Relaxed point defects in Cu2BeSiTe4 (I-4)

Each is one defect in a periodic cell, named by the atoms that it adds and removes. Nearby atoms may have rearranged, and its site needn't be the most stable one. Unless it was free, the lattice is the bulk crystal's, which may come from another functional.

One Te vacancy (Be8Cu16Si8Te31), relaxed in r2SCAN+rVV10:
63
Lattice="-11.7272 0 0 0 -11.7272 0 17.5909 17.5909 11.4869" pbc="T T T"
Si -2.916 -8.815 0
Cu -5.965 -5.994 0.029
Si -2.957 -2.955 0.007
Si -8.802 -2.936 0.008
Te -7.586 -7.498 1.387
Te -1.514 -7.235 1.425
Te -7.349 -1.397 1.444
Te -1.521 -1.407 1.386
Te -4.412 -4.484 1.464
Te 1.507 -4.458 1.47
Te -4.351 1.422 1.485
Be 2.932 -5.943 2.797
Cu -0.09 -2.972 2.775
Be -2.954 -0.086 2.815
Cu -5.927 2.932 2.799
Be -2.962 -5.866 2.857
Cu -5.872 -2.935 2.863
Cu -0.295 3.156 3.119
Be 3.186 -0.359 3.2
Te 4.338 -4.496 4.196
Te 1.42 -1.496 4.228
Te -1.525 1.327 4.218
Te -4.394 4.411 4.205
Te -1.517 -4.465 4.255
Te -4.367 -1.441 4.266
Te 4.364 1.406 4.275
Te 1.527 4.419 4.262
Cu 2.918 -2.982 5.698
Cu -2.931 2.909 5.681
Si 5.871 5.864 5.71
Si 0.013 -0.005 5.759
Si 5.884 -0.004 5.782
Cu 2.941 2.919 5.774
Si -0.003 5.841 5.755
Cu 8.801 8.782 5.751
Te 1.42 1.501 7.248
Te 7.291 1.549 7.249
Te 10.28 4.326 7.208
Te 4.456 4.377 7.227
Te 7.27 7.361 7.22
Te 4.405 10.203 7.191
Te 10.319 10.22 7.228
Te 1.444 7.345 7.25
Be 11.715 2.942 8.621
Cu 8.792 5.849 8.609
Be 5.85 8.843 8.589
Be 11.729 8.784 8.615
Cu 2.94 11.713 8.622
Cu 8.826 11.759 8.591
Be 5.869 3.011 8.664
Cu 3.008 5.887 8.681
Te 7.325 10.215 9.92
Te 13.163 4.354 9.988
Te 10.275 7.404 9.964
Te 13.163 10.193 10.003
Te 10.31 13.238 10.021
Te 4.437 13.256 9.981
Te 7.285 4.456 10.129
Te 4.568 7.379 10.09
Cu 6.825 6.793 11.344
Cu 11.737 5.919 11.422
Cu 5.905 11.721 11.401
Si 8.431 8.453 11.465
